Relaxed structures from a DFT study of these cases:
- a 2-atom Mg cluster on bare α-Al2O3(0001)
- a single Mg adatom on bare α-Al2O3(0001)
- a 3-atom Mg cluster on bare α-Al2O3(0001)
- a 4-atom Mg cluster on bare α-Al2O3(0001)
- a 5-atom Mg cluster on bare α-Al2O3(0001)
- a 6-atom Mg cluster on bare α-Al2O3(0001)

They can include metastable forms and reference structures, such as a clean host or a free molecule. Learned potentials proposed many of the starting structures, and made any amorphous part.

A slab (Al56Mg4O84, net moment 2 μB), relaxed in r2SCAN+rVV10 with the first 35 atoms held:
144
Lattice="12.5758 0 0 -6.2879 10.891 0 0 0 25.3" pbc="T T F"
Al 0.001 0 2
Al 8.085 1.556 2
Al 3.594 3.112 2
Al -0.897 4.668 2
Al 7.187 6.224 2
Al 2.696 7.78 2
Al -1.796 9.336 2
O 11.002 0.59 2.137
O 1.299 1.069 2.137
O 3.871 1.453 2.137
O 6.511 2.146 2.137
O 9.383 2.625 2.137
O -0.621 3.009 2.137
O 2.019 3.702 2.137
O 4.892 4.181 2.137
O 7.464 4.565 2.137
O -2.472 5.258 2.137
O 0.401 5.737 2.137
O 2.972 6.121 2.137
O 5.612 6.814 2.137
O -4.091 7.293 2.137
O -1.519 7.677 2.137
O 1.121 8.369 2.137
O 3.994 8.848 2.137
O 6.565 9.233 2.137
O -3.37 9.925 2.137
O -0.498 10.404 2.137
O 2.074 10.789 2.137
Al 5.39 1.038 3.002
Al 0.899 2.593 3.002
Al 8.984 4.149 3.002
Al 4.492 5.705 3.002
Al 0.001 7.261 3.002
Al -4.49 8.817 3.002
Al 3.594 10.373 3.002
Al 2.684 0.517 3.285
Al 10.789 2.076 3.283
Al 6.295 3.635 3.272
Al 1.788 5.192 3.287
Al -2.69 6.739 3.288
Al 5.39 8.303 3.292
Al 0.901 9.843 3.28
O 4.274 0.054 4.284
O 6.787 0.572 4.266
O 9.605 0.934 4.262
O -0.198 1.614 4.272
O 2.327 2.099 4.295
O 5.087 2.496 4.287
O 7.848 3.168 4.279
O 10.381 3.676 4.275
O 0.627 4.04 4.269
O 3.385 4.74 4.27
O 5.891 5.241 4.288
O 8.699 5.597 4.28
O -1.109 6.295 4.278
O 1.414 6.794 4.29
O 4.205 7.16 4.293
O 6.948 7.821 4.318
O -3.112 8.322 4.284
O -0.3 8.733 4.299
O 2.481 9.405 4.275
O 4.998 9.891 4.284
O -4.783 10.252 4.284
Al 8.117 1.55 5.137
Al 0.009 0.001 5.188
Al 3.573 3.143 5.183
Al -0.879 4.671 5.176
Al 7.213 6.205 5.192
Al 2.697 7.802 5.204
Al -1.843 9.303 5.193
Al 5.381 1.031 5.459
Al 4.472 5.723 5.523
Al 0.91 2.582 5.63
Al 9.01 4.169 5.612
Al -0.006 7.251 5.633
Al -4.526 8.8 5.627
Al 3.615 10.367 5.614
O 8.363 0.132 6.429
O 11.197 0.503 6.438
O 9.171 2.519 6.428
O -0.627 3.224 6.426
O 2.242 3.565 6.447
O 7.454 4.783 6.438
O 0.229 5.619 6.446
O 1.115 0.945 6.484
O 6.612 1.996 6.499
O 4.715 4.12 6.472
O -2.278 5.155 6.473
O 3.021 6.311 6.525
O 8.26 7.166 6.513
O -1.517 7.916 6.492
O 1.312 8.284 6.455
O 3.78 8.763 6.492
O 6.54 9.426 6.517
O -3.216 9.791 6.486
O -0.679 10.398 6.516
O 3.987 1.608 6.578
O 5.667 6.62 6.651
Al 10.792 2.097 7.335
Al 6.312 3.653 7.337
Al 0.932 9.852 7.349
Al 1.761 5.207 7.53
Al 2.634 0.49 7.559
Al -2.678 6.681 7.551
Al 5.332 8.372 7.585
Al 8.135 1.558 7.731
Al 12.528 0.031 7.793
Al 3.528 3.133 7.812
Al -0.876 4.675 7.772
Al 7.226 6.193 7.842
Al 2.653 7.845 7.841
Al -1.822 9.275 7.808
Al 5.32 1.018 8.019
Al 4.504 5.789 8.229
O 6.915 0.459 8.547
O 9.659 1.152 8.564
O -0.395 1.602 8.615
O 2.433 2.007 8.622
O 5.137 2.673 8.588
O 7.686 3.113 8.551
O -2.04 3.541 8.601
O 0.641 4.2 8.576
O 3.228 4.688 8.587
O -1.251 6.209 8.622
O 1.504 6.716 8.584
O -0.24 8.92 8.632
O -2.193 10.837 8.595
O 6.04 5.044 8.678
O 8.725 5.7 8.654
O 4.174 7.413 8.661
O 6.77 7.731 8.674
O -2.953 8.191 8.664
O 2.267 9.417 8.683
O 5.082 9.863 8.658
O -4.82 10.459 8.67
Al -4.519 8.807 8.862
Al 0.942 2.625 9.259
Al 9.005 4.097 9.314
Al -0.004 7.241 9.273
Al 3.579 10.448 9.346
Mg 6.271 3.379 10.049
Mg 10.911 2.161 10.121
Mg 0.758 10.007 10.086
Mg 8.312 1.634 11.377

A slab (Al56Mg4O84), relaxed in PBEsol with the first 35 atoms held:
144
Lattice="12.5758 0 0 -6.2879 10.891 0 0 0 25.3" pbc="T T F"
Al 0.001 0 2
Al 8.085 1.556 2
Al 3.594 3.112 2
Al -0.897 4.668 2
Al 7.187 6.224 2
Al 2.696 7.78 2
Al -1.796 9.336 2
O 11.002 0.59 2.137
O 1.299 1.069 2.137
O 3.871 1.453 2.137
O 6.511 2.146 2.137
O 9.383 2.625 2.137
O -0.621 3.009 2.137
O 2.019 3.702 2.137
O 4.892 4.181 2.137
O 7.464 4.565 2.137
O -2.472 5.258 2.137
O 0.401 5.737 2.137
O 2.972 6.121 2.137
O 5.612 6.814 2.137
O -4.091 7.293 2.137
O -1.519 7.677 2.137
O 1.121 8.369 2.137
O 3.994 8.848 2.137
O 6.565 9.233 2.137
O -3.37 9.925 2.137
O -0.498 10.404 2.137
O 2.074 10.789 2.137
Al 5.39 1.038 3.002
Al 0.899 2.593 3.002
Al 8.984 4.149 3.002
Al 4.492 5.705 3.002
Al 0.001 7.261 3.002
Al -4.49 8.817 3.002
Al 3.594 10.373 3.002
Al 2.693 0.514 3.297
Al 10.783 2.068 3.298
Al 6.286 3.634 3.29
Al 1.799 5.182 3.289
Al -2.697 6.75 3.296
Al 5.397 8.302 3.3
Al 0.897 9.856 3.296
O 4.282 0.068 4.282
O 6.789 0.549 4.288
O 9.584 0.949 4.324
O -0.225 1.619 4.292
O 2.294 2.116 4.27
O 5.115 2.491 4.275
O 7.879 3.165 4.291
O 10.38 3.664 4.295
O 0.608 4.056 4.294
O 3.379 4.743 4.271
O 5.911 5.229 4.298
O 8.697 5.593 4.28
O -1.12 6.266 4.304
O 1.399 6.797 4.294
O 4.218 7.163 4.29
O 6.974 7.85 4.279
O -3.07 8.331 4.3
O -0.288 8.705 4.295
O 2.458 9.398 4.322
O 4.974 9.902 4.297
O -4.775 10.263 4.285
Al 3.595 3.112 5.136
Al 8.054 1.537 5.202
Al -0.902 4.636 5.216
Al 7.198 6.259 5.197
Al 2.723 7.778 5.194
Al -1.794 9.354 5.21
Al 6.289 10.878 5.199
Al 8.982 4.151 5.512
Al -0.014 7.261 5.519
Al 5.383 1.024 5.626
Al 0.89 2.576 5.62
Al 4.514 5.727 5.619
Al 3.592 10.387 5.638
Al -4.49 8.815 5.656
O 2.212 3.594 6.437
O 4.699 4.078 6.434
O 2.967 6.353 6.449
O 8.356 0.132 6.536
O 11.171 0.501 6.535
O 1.118 0.954 6.455
O 3.867 1.676 6.454
O 6.705 2.043 6.46
O -0.595 3.244 6.501
O 7.513 4.729 6.514
O -2.36 5.096 6.548
O 0.223 5.674 6.514
O 5.818 6.695 6.498
O 8.304 7.168 6.463
O 3.779 8.751 6.518
O 6.552 9.447 6.485
O -3.155 9.825 6.463
O -0.694 10.309 6.499
O 9.186 2.644 6.635
O -1.449 7.837 6.556
O 1.191 8.189 6.634
Al 6.251 3.629 7.333
Al 1.843 5.166 7.332
Al 2.691 0.52 7.397
Al 10.858 2.065 7.605
Al -2.732 6.767 7.59
Al 5.432 8.286 7.562
Al 0.835 9.915 7.601
Al 3.591 3.108 7.714
Al 8.047 1.55 7.849
Al 7.187 6.272 7.821
Al 2.733 7.768 7.83
Al -6.237 10.882 7.809
Al -0.863 4.638 7.855
Al -1.847 9.374 7.851
Al 9.035 4.123 8.151
Al -0.012 7.328 8.173
O 2.484 1.993 8.611
O 5.146 2.709 8.579
O 3.204 4.684 8.571
O 6.034 5.096 8.64
O 8.696 5.752 8.629
O -1.252 6.205 8.613
O -2.991 8.248 8.611
O -4.694 10.443 8.603
O 4.078 0.035 8.707
O 6.882 0.511 8.708
O 9.599 1.148 8.693
O -0.3 1.539 8.688
O 7.661 3.135 8.688
O -1.994 3.547 8.678
O 0.7 4.216 8.666
O 1.548 6.628 8.678
O 4.235 7.308 8.658
O 6.816 7.772 8.683
O -0.309 8.95 8.675
O 2.285 9.308 8.675
O 5.187 9.785 8.676
Al 3.604 10.372 8.806
Al 5.348 1.088 9.333
Al 0.966 2.565 9.319
Al 4.501 5.712 9.324
Al -4.491 8.774 9.397
Mg 6.298 3.68 10.056
Mg 1.798 5.176 10.057
Mg 2.668 0.157 10.301
Mg 3.543 3.002 11.083

A slab (Al56Mg4O84), relaxed in rev-vdW-DF2 with the first 35 atoms held:
144
Lattice="12.5758 0 0 -6.2879 10.891 0 0 0 25.3" pbc="T T F"
Al 0.001 0 2
Al 8.085 1.556 2
Al 3.594 3.112 2
Al -0.897 4.668 2
Al 7.187 6.224 2
Al 2.696 7.78 2
Al -1.796 9.336 2
O 11.002 0.59 2.137
O 1.299 1.069 2.137
O 3.871 1.453 2.137
O 6.511 2.146 2.137
O 9.383 2.625 2.137
O -0.621 3.009 2.137
O 2.019 3.702 2.137
O 4.892 4.181 2.137
O 7.464 4.565 2.137
O -2.472 5.258 2.137
O 0.401 5.737 2.137
O 2.972 6.121 2.137
O 5.612 6.814 2.137
O -4.091 7.293 2.137
O -1.519 7.677 2.137
O 1.121 8.369 2.137
O 3.994 8.848 2.137
O 6.565 9.233 2.137
O -3.37 9.925 2.137
O -0.498 10.404 2.137
O 2.074 10.789 2.137
Al 5.39 1.038 3.002
Al 0.899 2.593 3.002
Al 8.984 4.149 3.002
Al 4.492 5.705 3.002
Al 0.001 7.261 3.002
Al -4.49 8.817 3.002
Al 3.594 10.373 3.002
Al 2.693 0.514 3.305
Al 10.783 2.068 3.307
Al 6.286 3.633 3.297
Al 1.799 5.182 3.297
Al -2.697 6.75 3.305
Al 5.397 8.302 3.307
Al 0.897 9.856 3.305
O 4.28 0.067 4.291
O 6.788 0.549 4.297
O 9.585 0.951 4.333
O -0.224 1.619 4.301
O 2.296 2.116 4.28
O 5.114 2.492 4.285
O 7.878 3.164 4.303
O 10.381 3.663 4.306
O 0.609 4.057 4.303
O 3.378 4.742 4.281
O 5.912 5.228 4.306
O 8.697 5.594 4.29
O -1.12 6.266 4.315
O 1.4 6.797 4.306
O 4.218 7.163 4.298
O 6.972 7.849 4.288
O -3.069 8.331 4.308
O -0.288 8.707 4.307
O 2.457 9.397 4.331
O 4.976 9.901 4.306
O -4.776 10.265 4.295
Al 8.053 1.536 5.213
Al 3.595 3.112 5.153
Al -0.901 4.638 5.228
Al 7.198 6.257 5.208
Al 2.724 7.779 5.205
Al -1.795 9.354 5.224
Al 6.288 10.879 5.214
Al 8.984 4.15 5.534
Al -0.014 7.263 5.542
Al 5.382 1.025 5.64
Al 0.892 2.575 5.634
Al 4.514 5.726 5.632
Al -4.491 8.816 5.669
Al 3.593 10.387 5.659
O 8.353 0.132 6.55
O 11.174 0.502 6.548
O 1.121 0.954 6.476
O 3.867 1.674 6.479
O 6.703 2.046 6.479
O -0.593 3.24 6.519
O 2.212 3.595 6.458
O 4.699 4.078 6.455
O 7.509 4.729 6.53
O 0.228 5.671 6.533
O 2.967 6.351 6.468
O 5.815 6.696 6.513
O 8.305 7.17 6.48
O 3.781 8.747 6.531
O 6.553 9.447 6.508
O -3.159 9.828 6.484
O -0.694 10.311 6.518
O -2.355 5.1 6.564
O -1.454 7.839 6.571
O 9.191 2.642 6.66
O 1.192 8.195 6.658
Al 2.688 0.521 7.427
Al 6.248 3.629 7.355
Al 1.848 5.164 7.355
Al 10.861 2.06 7.618
Al -2.732 6.77 7.601
Al 5.428 8.287 7.58
Al 0.839 9.917 7.615
Al 3.591 3.108 7.746
Al 7.182 6.269 7.84
Al 2.737 7.773 7.85
Al -6.235 10.878 7.835
Al 8.051 1.547 7.87
Al -0.856 4.638 7.873
Al -1.852 9.377 7.874
Al 9.04 4.12 8.212
Al -0.01 7.331 8.239
O 2.478 1.999 8.644
O 5.146 2.705 8.615
O 3.21 4.686 8.606
O -1.252 6.203 8.64
O -2.993 8.248 8.634
O -4.694 10.438 8.642
O 4.079 0.035 8.741
O 6.885 0.509 8.731
O 9.6 1.141 8.723
O -0.301 1.534 8.715
O 7.665 3.131 8.723
O -1.984 3.545 8.707
O 0.702 4.216 8.696
O 6.032 5.096 8.666
O 8.694 5.755 8.653
O 1.553 6.634 8.713
O 4.236 7.31 8.682
O 6.815 7.769 8.703
O -0.312 8.958 8.704
O 2.291 9.311 8.707
O 5.182 9.789 8.705
Al 3.604 10.371 8.919
Al 5.355 1.083 9.369
Al 0.959 2.566 9.352
Al 4.505 5.72 9.363
Al -4.493 8.758 9.44
Mg 6.305 3.688 10.1
Mg 1.796 5.18 10.101
Mg 2.67 0.135 10.35
Mg 3.541 2.994 11.161

A slab (Al56Mg4O84, net moment 2 μB), relaxed in PBEsol with the first 35 atoms held:
144
Lattice="12.5758 0 0 -6.2879 10.891 0 0 0 25.3" pbc="T T F"
Al 0.001 0 2
Al 8.085 1.556 2
Al 3.594 3.112 2
Al -0.897 4.668 2
Al 7.187 6.224 2
Al 2.696 7.78 2
Al -1.796 9.336 2
O 11.002 0.59 2.137
O 1.299 1.069 2.137
O 3.871 1.453 2.137
O 6.511 2.146 2.137
O 9.383 2.625 2.137
O -0.621 3.009 2.137
O 2.019 3.702 2.137
O 4.892 4.181 2.137
O 7.464 4.565 2.137
O -2.472 5.258 2.137
O 0.401 5.737 2.137
O 2.972 6.121 2.137
O 5.612 6.814 2.137
O -4.091 7.293 2.137
O -1.519 7.677 2.137
O 1.121 8.369 2.137
O 3.994 8.848 2.137
O 6.565 9.233 2.137
O -3.37 9.925 2.137
O -0.498 10.404 2.137
O 2.074 10.789 2.137
Al 5.39 1.038 3.002
Al 0.899 2.593 3.002
Al 8.984 4.149 3.002
Al 4.492 5.705 3.002
Al 0.001 7.261 3.002
Al -4.49 8.817 3.002
Al 3.594 10.373 3.002
Al 2.684 0.517 3.297
Al 10.789 2.077 3.296
Al 6.294 3.636 3.284
Al 1.788 5.192 3.3
Al -2.69 6.739 3.301
Al 5.39 8.304 3.304
Al 0.901 9.843 3.292
O 4.271 0.054 4.293
O 6.787 0.569 4.275
O 9.609 0.934 4.272
O -0.2 1.616 4.282
O 2.325 2.097 4.304
O 5.089 2.497 4.296
O 7.847 3.171 4.29
O 10.379 3.675 4.284
O 0.629 4.04 4.278
O 3.383 4.74 4.279
O 5.89 5.238 4.296
O 8.7 5.598 4.29
O -1.11 6.297 4.287
O 1.414 6.792 4.3
O 4.207 7.161 4.301
O 6.946 7.824 4.328
O -3.113 8.32 4.294
O -0.297 8.733 4.309
O 2.48 9.407 4.285
O 4.999 9.888 4.295
O -4.781 10.252 4.294
Al 0.009 0.002 5.201
Al 8.117 1.55 5.15
Al 3.572 3.141 5.197
Al -0.879 4.672 5.188
Al 7.21 6.206 5.207
Al 2.698 7.802 5.217
Al -1.841 9.302 5.206
Al 5.38 1.031 5.473
Al 4.473 5.722 5.534
Al 0.909 2.582 5.644
Al 9.01 4.17 5.628
Al -0.005 7.251 5.647
Al -4.525 8.8 5.639
Al 3.615 10.367 5.63
O 8.361 0.132 6.447
O 9.17 2.518 6.446
O -0.628 3.225 6.443
O 11.197 0.502 6.458
O 1.116 0.945 6.502
O 6.609 1.995 6.52
O 2.24 3.568 6.466
O 4.714 4.122 6.493
O 7.455 4.784 6.46
O -2.276 5.158 6.49
O 0.232 5.618 6.465
O 3.023 6.308 6.546
O 8.264 7.17 6.537
O -1.517 7.915 6.51
O 1.314 8.283 6.475
O 3.782 8.761 6.511
O 6.543 9.423 6.541
O -3.218 9.792 6.508
O -0.68 10.396 6.536
O 3.982 1.61 6.594
O 5.671 6.621 6.665
Al 10.792 2.1 7.367
Al 6.311 3.653 7.367
Al 0.935 9.851 7.38
Al 2.634 0.494 7.582
Al 1.761 5.205 7.553
Al -2.677 6.681 7.575
Al 5.332 8.369 7.61
Al 12.526 0.032 7.817
Al 8.136 1.558 7.755
Al 3.525 3.134 7.837
Al -0.876 4.675 7.793
Al -1.82 9.277 7.83
Al 7.227 6.186 7.869
Al 2.657 7.845 7.866
Al 5.322 1.018 8.038
Al 4.5 5.785 8.233
O 6.918 0.458 8.582
O 9.659 1.157 8.598
O -0.399 1.602 8.647
O 5.135 2.675 8.62
O 7.682 3.111 8.583
O -2.035 3.541 8.629
O 0.642 4.206 8.613
O 3.221 4.686 8.626
O 1.511 6.712 8.618
O -2.196 10.839 8.629
O 2.437 2.004 8.659
O 6.039 5.041 8.71
O 8.728 5.702 8.691
O -1.255 6.206 8.656
O 4.178 7.411 8.695
O 6.76 7.723 8.707
O -2.942 8.186 8.7
O -0.237 8.927 8.665
O 2.266 9.415 8.718
O 5.085 9.858 8.693
O -4.82 10.471 8.706
Al -4.519 8.806 8.831
Al 0.94 2.626 9.294
Al -0.003 7.242 9.295
Al 9.007 4.094 9.356
Al 3.583 10.452 9.387
Mg 6.269 3.377 10.09
Mg 0.758 10.007 10.134
Mg 10.919 2.171 10.177
Mg 8.303 1.627 11.363

A slab (Al56Mg4O84, net moment 2 μB), relaxed in rev-vdW-DF2 with the first 35 atoms held:
144
Lattice="12.5758 0 0 -6.2879 10.891 0 0 0 25.3" pbc="T T F"
Al 0.001 0 2
Al 8.085 1.556 2
Al 3.594 3.112 2
Al -0.897 4.668 2
Al 7.187 6.224 2
Al 2.696 7.78 2
Al -1.796 9.336 2
O 11.002 0.59 2.137
O 1.299 1.069 2.137
O 3.871 1.453 2.137
O 6.511 2.146 2.137
O 9.383 2.625 2.137
O -0.621 3.009 2.137
O 2.019 3.702 2.137
O 4.892 4.181 2.137
O 7.464 4.565 2.137
O -2.472 5.258 2.137
O 0.401 5.737 2.137
O 2.972 6.121 2.137
O 5.612 6.814 2.137
O -4.091 7.293 2.137
O -1.519 7.677 2.137
O 1.121 8.369 2.137
O 3.994 8.848 2.137
O 6.565 9.233 2.137
O -3.37 9.925 2.137
O -0.498 10.404 2.137
O 2.074 10.789 2.137
Al 5.39 1.038 3.002
Al 0.899 2.593 3.002
Al 8.984 4.149 3.002
Al 4.492 5.705 3.002
Al 0.001 7.261 3.002
Al -4.49 8.817 3.002
Al 3.594 10.373 3.002
Al 2.684 0.516 3.304
Al 10.79 2.076 3.303
Al 6.294 3.636 3.292
Al 1.788 5.192 3.307
Al -2.69 6.739 3.307
Al 5.39 8.303 3.312
Al 0.901 9.843 3.3
O 4.271 0.054 4.303
O 6.788 0.569 4.286
O 9.607 0.935 4.282
O -0.2 1.614 4.291
O 2.327 2.098 4.315
O 5.089 2.498 4.306
O 7.847 3.169 4.301
O 10.381 3.673 4.293
O 0.628 4.041 4.287
O 3.382 4.741 4.289
O 5.891 5.238 4.307
O 8.7 5.598 4.297
O -1.111 6.295 4.296
O 1.414 6.792 4.308
O 4.207 7.162 4.313
O 6.946 7.823 4.338
O -3.111 8.32 4.303
O -0.298 8.734 4.319
O 2.478 9.406 4.294
O 4.999 9.889 4.304
O -4.781 10.254 4.303
Al 0.009 0 5.214
Al 8.117 1.549 5.166
Al 3.574 3.144 5.208
Al -0.879 4.67 5.201
Al 7.213 6.205 5.217
Al 2.696 7.801 5.229
Al -1.843 9.303 5.22
Al 5.381 1.031 5.489
Al 9.009 4.168 5.641
Al 4.474 5.724 5.559
Al 3.615 10.368 5.644
Al 0.909 2.581 5.659
Al -0.006 7.251 5.661
Al -4.525 8.801 5.659
O 8.362 0.13 6.47
O 11.195 0.505 6.478
O 1.118 0.945 6.523
O 6.612 1.997 6.54
O 9.173 2.518 6.469
O -0.628 3.222 6.464
O 2.24 3.57 6.484
O 4.716 4.118 6.51
O 7.453 4.782 6.477
O -2.279 5.156 6.508
O 0.231 5.619 6.482
O 8.265 7.167 6.55
O -1.52 7.912 6.53
O 1.309 8.284 6.494
O 3.782 8.762 6.529
O -3.215 9.795 6.524
O 3.982 1.606 6.615
O 3.016 6.311 6.563
O 6.54 9.425 6.553
O -0.676 10.395 6.556
O 5.673 6.628 6.689
Al 10.793 2.098 7.392
Al 6.314 3.652 7.388
Al 0.935 9.851 7.403
Al 2.635 0.49 7.602
Al 1.759 5.206 7.571
Al -2.679 6.681 7.592
Al 5.335 8.372 7.625
Al 12.529 0.034 7.843
Al 8.139 1.559 7.785
Al -0.877 4.671 7.819
Al 3.525 3.133 7.857
Al 7.228 6.195 7.887
Al 2.652 7.845 7.887
Al -1.821 9.273 7.858
Al 5.321 1.018 8.073
Al 4.501 5.79 8.307
O 6.917 0.46 8.613
O 9.658 1.151 8.634
O 5.135 2.676 8.647
O 7.684 3.112 8.619
O 0.642 4.202 8.637
O 1.508 6.712 8.645
O -0.394 1.602 8.682
O 2.437 2.004 8.681
O -2.04 3.54 8.66
O 3.222 4.684 8.653
O 6.044 5.047 8.743
O 8.725 5.707 8.712
O -1.257 6.203 8.68
O 4.174 7.421 8.726
O 6.765 7.728 8.738
O -2.948 8.189 8.73
O -0.241 8.917 8.698
O 2.266 9.413 8.746
O 5.09 9.858 8.717
O -4.818 10.464 8.734
O -2.194 10.835 8.659
Al -4.519 8.807 8.943
Al 0.947 2.628 9.341
Al -0.005 7.231 9.344
Al 9.007 4.104 9.389
Al 3.586 10.44 9.42
Mg 6.256 3.388 10.133
Mg 10.911 2.166 10.215
Mg 0.749 10.001 10.17
Mg 8.28 1.626 11.437

A slab (Al56Mg5O84), relaxed in r2SCAN+rVV10 with the first 35 atoms held:
145
Lattice="12.5758 0 0 -6.2879 10.891 0 0 0 25.3" pbc="T T F"
Al 0.001 0 2
Al 8.085 1.556 2
Al 3.594 3.112 2
Al -0.897 4.668 2
Al 7.187 6.224 2
Al 2.696 7.78 2
Al -1.796 9.336 2
O 11.002 0.59 2.137
O 1.299 1.069 2.137
O 3.871 1.453 2.137
O 6.511 2.146 2.137
O 9.383 2.625 2.137
O -0.621 3.009 2.137
O 2.019 3.702 2.137
O 4.892 4.181 2.137
O 7.464 4.565 2.137
O -2.472 5.258 2.137
O 0.401 5.737 2.137
O 2.972 6.121 2.137
O 5.612 6.814 2.137
O -4.091 7.293 2.137
O -1.519 7.677 2.137
O 1.121 8.369 2.137
O 3.994 8.848 2.137
O 6.565 9.233 2.137
O -3.37 9.925 2.137
O -0.498 10.404 2.137
O 2.074 10.789 2.137
Al 5.39 1.038 3.002
Al 0.899 2.593 3.002
Al 8.984 4.149 3.002
Al 4.492 5.705 3.002
Al 0.001 7.261 3.002
Al -4.49 8.817 3.002
Al 3.594 10.373 3.002
Al 2.7 0.523 3.279
Al 10.782 2.084 3.282
Al 6.286 3.632 3.285
Al 1.794 5.179 3.285
Al -2.692 6.738 3.277
Al 5.395 8.292 3.274
Al 0.893 9.857 3.272
O 4.282 0.07 4.258
O 6.815 0.56 4.288
O 9.591 0.928 4.283
O -0.236 1.602 4.303
O 2.289 2.117 4.285
O 5.101 2.489 4.285
O 7.867 3.186 4.275
O 10.384 3.667 4.278
O 0.604 4.032 4.284
O 3.376 4.734 4.295
O 5.882 5.234 4.275
O 8.697 5.601 4.271
O -1.108 6.281 4.273
O 1.396 6.771 4.273
O 4.201 7.18 4.301
O 6.967 7.848 4.27
O -3.091 8.341 4.265
O -0.275 8.712 4.261
O 2.497 9.388 4.277
O 4.998 9.91 4.29
O -4.77 10.269 4.275
Al 7.187 6.219 5.145
Al -1.79 9.342 5.124
Al 8.083 1.596 5.182
Al 3.584 3.106 5.199
Al -0.9 4.661 5.187
Al 2.666 7.747 5.164
Al -6.248 10.885 5.179
Al 3.596 10.382 5.477
Al 5.383 1.061 5.612
Al 0.887 2.604 5.608
Al 8.977 4.147 5.624
Al 4.485 5.686 5.626
Al 0.003 7.232 5.606
Al -4.473 8.827 5.598
O -2.281 5.163 6.44
O 8.292 7.194 6.433
O -1.516 7.892 6.417
O 1.327 8.268 6.425
O 6.557 9.452 6.441
O -3.168 9.825 6.439
O -0.683 10.297 6.412
O 8.436 0.043 6.519
O 1.079 0.966 6.481
O 3.864 1.658 6.475
O 6.716 2.018 6.47
O 9.194 2.511 6.454
O -0.629 3.207 6.508
O 2.187 3.594 6.504
O 4.723 4.069 6.487
O 7.45 4.793 6.465
O 0.209 5.625 6.482
O 2.981 6.375 6.48
O 5.801 6.715 6.458
O 11.073 0.402 6.618
O 3.811 8.865 6.582
Al -2.688 6.747 7.318
Al 5.436 8.281 7.342
Al 0.857 9.84 7.304
Al 2.72 0.502 7.484
Al 6.296 3.623 7.503
Al 1.789 5.203 7.53
Al 10.734 2.139 7.572
Al 7.212 6.233 7.713
Al -1.781 9.319 7.674
Al 8.062 1.608 7.798
Al 3.628 3.118 7.793
Al -0.921 4.698 7.79
Al 2.652 7.749 7.794
Al -6.25 10.877 7.808
Al 3.615 10.396 8.069
O -0.222 8.887 8.525
O 6.917 0.43 8.59
O 9.575 1.117 8.616
O -0.395 1.522 8.646
O 2.482 1.992 8.634
O 5.142 2.651 8.636
O 7.706 3.136 8.614
O -2.081 3.62 8.643
O 3.232 4.671 8.625
O 8.755 5.817 8.574
O -1.307 6.256 8.643
O 1.514 6.695 8.634
O 4.244 7.342 8.609
O 6.828 7.804 8.631
O -2.927 8.204 8.552
O -4.732 10.426 8.58
O -2.159 10.805 8.646
O 0.605 4.259 8.654
O 6.082 5.164 8.68
O 2.303 9.346 8.655
O 5.152 9.732 8.681
Al 0.906 2.6 8.783
Al 5.371 1.048 9.284
Al 8.957 4.152 9.29
Al 4.472 5.691 9.255
Al 0.003 7.269 9.329
Al -4.418 8.866 9.273
Mg 5.377 8.192 10.027
Mg 0.838 9.883 9.998
Mg -2.69 6.76 10.095
Mg 6.861 5.363 10.707
Mg -2.085 9.89 10.729
